Relaxed surfaces of NiZn2 (Cmm2)

Miller indices refer to the conventional cell with roughly a = 7.5 Å, b = 6.8 Å, c = 11.6 Å. A slab's termination, or an adsorbate's site, needn't be the most stable one. Unless it was free, the lattice is the bulk crystal's, which may come from another functional.

A (001) slab with O added as an adsorbate (Ni8OZn16), relaxed in RPBE with the first 16 atoms held:
25
Lattice="5.2039 0 0 -0.7139 5.1547 0 0 0 24.0965" pbc="T T F"
Zn 3.894 1.141 5.656
Zn 0.596 4.014 5.656
Zn 1.306 1.5 5.793
Zn 3.184 3.655 5.793
Ni 0 0 7.579
Zn 2.602 0 7.833
Zn -0.357 2.577 7.833
Ni 2.245 2.577 7.891
Zn 1.071 1.229 9.623
Zn 3.419 3.926 9.623
Ni 3.673 1.334 9.779
Ni 0.817 3.821 9.779
Ni 0 0 11.555
Zn 2.602 0 11.672
Zn -0.357 2.577 11.672
Zn 2.245 2.577 11.673
Zn 0.961 1.103 13.585
Ni 3.589 1.403 13.602
Ni 0.897 3.748 13.602
Zn 3.528 4.05 13.585
Zn 2.379 2.731 15.53
Zn 2.568 0.059 15.609
Zn -0.294 2.552 15.609
Ni 4.384 5.033 15.655
O 1.095 1.257 16.419

A (001) slab with O added as an adsorbate (Ni8OZn16), relaxed in RPBE with the first 16 atoms held:
25
Lattice="5.2039 0 0 -0.7139 5.1547 0 0 0 24.0965" pbc="T T F"
Zn 3.894 1.141 5.656
Zn 0.596 4.014 5.656
Zn 1.306 1.5 5.793
Zn 3.184 3.655 5.793
Ni 0 0 7.579
Zn 2.602 0 7.833
Zn -0.357 2.577 7.833
Ni 2.245 2.577 7.891
Zn 1.071 1.229 9.623
Zn 3.419 3.926 9.623
Ni 3.673 1.334 9.779
Ni 0.817 3.821 9.779
Ni 0 0 11.555
Zn 2.602 0 11.672
Zn -0.357 2.577 11.672
Zn 2.245 2.577 11.673
Zn 0.982 1.129 13.528
Ni 3.59 1.396 13.59
Ni 0.879 3.754 13.63
Zn 3.488 4.089 13.634
Zn 4.671 2.75 15.488
Ni 0.066 0.248 15.602
Zn 2.08 2.456 15.59
Zn 2.095 5.022 15.665
O 1.489 0.904 16.671

A (001) slab with CO added as an adsorbate (CNi8OZn16), relaxed in RPBE with the first 16 atoms held:
26
Lattice="5.2039 0 0 -0.7139 5.1547 0 0 0 24.0965" pbc="T T F"
Zn 3.894 1.141 5.656
Zn 0.596 4.014 5.656
Zn 1.306 1.5 5.793
Zn 3.184 3.655 5.793
Ni 0 0 7.579
Zn 2.602 0 7.833
Zn -0.357 2.577 7.833
Ni 2.245 2.577 7.891
Zn 1.071 1.229 9.623
Zn 3.419 3.926 9.623
Ni 3.673 1.334 9.779
Ni 0.817 3.821 9.779
Ni 0 0 11.555
Zn 2.602 0 11.672
Zn -0.357 2.577 11.672
Zn 2.245 2.577 11.673
Zn 0.961 1.103 13.604
Ni 3.643 1.359 13.585
Ni 0.846 3.794 13.585
Zn 3.527 4.049 13.604
Zn 2.244 2.576 15.391
Zn 4.844 2.575 15.519
Zn 1.887 5.151 15.519
Ni 4.489 5.153 15.732
C 4.484 5.148 17.502
O 4.483 5.149 18.663
